Relaxed structures from a DFT study of the recoil ejection of O from the surface of initially bare TiN(100), then modified (N replaced by 2 O: 5.6 per nm²)

They can include metastable forms, forms that only their symmetry keeps from distorting, and reference structures, such as a clean host or a free molecule. Many lattices were held, and may come from another functional. Learned potentials proposed many of the starting structures, and made any amorphous part.

A slab (28 N, 8 O and 32 Ti atoms), relaxed in r2SCAN with the first 32 atoms held:
68
Lattice="8.4487 0 0 0 8.4487 0 0 0 22.4" pbc="T T F"
N 0 0 2
Ti 2.112 0 2
N 4.224 0 2
Ti 6.337 0 2
Ti 0 2.112 2
N 2.112 2.112 2
Ti 4.224 2.112 2
N 6.337 2.112 2
N 0 4.224 2
Ti 2.112 4.224 2
N 4.224 4.224 2
Ti 6.337 4.224 2
Ti 0 6.337 2
N 2.112 6.337 2
Ti 4.224 6.337 2
N 6.337 6.337 2
Ti 0 0 4.112
N 2.112 0 4.112
Ti 4.224 0 4.112
N 6.337 0 4.112
N 0 2.112 4.112
Ti 2.112 2.112 4.112
N 4.224 2.112 4.112
Ti 6.337 2.112 4.112
Ti 0 4.224 4.112
N 2.112 4.224 4.112
Ti 4.224 4.224 4.112
N 6.337 4.224 4.112
N 0 6.337 4.112
Ti 2.112 6.337 4.112
N 4.224 6.337 4.112
Ti 6.337 6.337 4.112
Ti 0.047 2.094 6.242
Ti 4.177 2.094 6.242
N 4.238 4.223 6.249
N 8.435 4.223 6.249
Ti 6.337 4.343 6.226
N 6.337 6.341 6.225
Ti 4.251 6.355 6.248
Ti 8.422 6.355 6.248
Ti 2.112 8.425 6.245
Ti 6.337 8.35 6.19
N 2.112 2.105 6.294
N 6.337 2.124 6.261
Ti 2.112 4.241 6.262
N 2.112 6.331 6.265
N 4.23 8.447 6.292
N 8.443 8.447 6.292
Ti 6.337 2.146 8.207
Ti 0.016 4.192 8.248
Ti 4.208 4.191 8.248
O 6.337 0.1 8.318
O 6.337 4.146 8.33
O 0.134 6.307 8.27
O 4.09 6.307 8.27
N 4.276 2.134 8.377
N 8.397 2.134 8.377
N 2.112 4.236 8.394
N 2.112 8.428 8.443
Ti 4.317 0.071 8.585
Ti 8.356 0.071 8.585
Ti 2.112 2.185 8.586
Ti 2.112 6.22 8.652
O 0.178 8.419 10.335
O 4.047 8.419 10.335
Ti 2.112 0.012 10.418
O 2.112 1.893 10.381
O 2.112 6.515 10.394
